Computed properties of KNa2Au3SbP (R3m)

This crystal was modelled from KNa2Au3P2 (R-3m; itself a constructed crystal) by replacing 50% of the P by Sb in an ordered pattern.

Method
HSE06: hybrid DFT (our DFT code), gave the structure
r2SCAN: meta-GGA DFT (our DFT code), relaxed for itself

Computing times, on virtual CPUs of a shared AMD EPYC server
Method | k-points | One run
HSE06 (our DFT code) | 5×5×5 | 1.9 min on 4 CPUs
r2SCAN (our DFT code) | 5×5×5 | 70 s on 1 CPU
rMGGAC (VASP) | 5×5×5 | not given
SCAN (VASP) | 5×5×5 | not given
revPBE0 (VASP) | 3×3×3 | not given
One run is the wall time to compute the 8-atom cell from scratch, at fixed geometry with those k-points, plus any analysis of its bands, orbitals and charges, which differs between methods. Semilocal runs correct the energies, forces and stresses of revPBE0 (VASP) for a coarse k-mesh, and a single run's time leaves them out.

Spin-orbit coupling is left out of the properties listed below, though the crystal holds Sb. The formation energy's elemental references include orthorhombic P.

Structure
The crystal is trigonal (R3m). Its primitive cell in JSON:
{"lattice_angstrom": [[1.7164, 6.6708, -2.973], [-3.4329, 6.6708, 0.0], [1.7164, 6.6708, 2.973]], "species": ["Na", "Na", "Sb", "P", "K", "Au", "Au", "Au"], "fractional": [[0.4217, 0.4217, 0.4217], [0.5926, 0.5926, 0.5926], [0.2633, 0.2633, 0.2633], [0.7423, 0.7423, 0.7423], [0.0015, 0.0015, 0.0015], [0.9927, 0.9927, 0.4932], [0.4932, 0.9927, 0.9927], [0.9927, 0.4932, 0.9927]]}

Properties
Band gap (eV): HSE06 gives 0.75, r2SCAN gives 0.43
Formation energy (eV/atom): HSE06 gives −0.455, r2SCAN gives −0.495
Volume per atom (Å³): HSE06 gives 25.53, r2SCAN gives 24.99

In HSE06 the gap is indirect. revPBE0 typically makes a semiconductor's gap 0.6 eV too wide. The hybrid revPBE0 in the program VASP disagrees on the band gap, giving 1.62 eV. PBEsol in our DFT code disagrees on the band gap, giving 0.02 eV.

Stability
At 0 K, HSE06 finds no imaginary vibration at the zone centre. Its HSE06 energy of mixing from KNa2Au3P2 and KNa2Au3Sb2 in the R-3m structure is +8 meV/atom.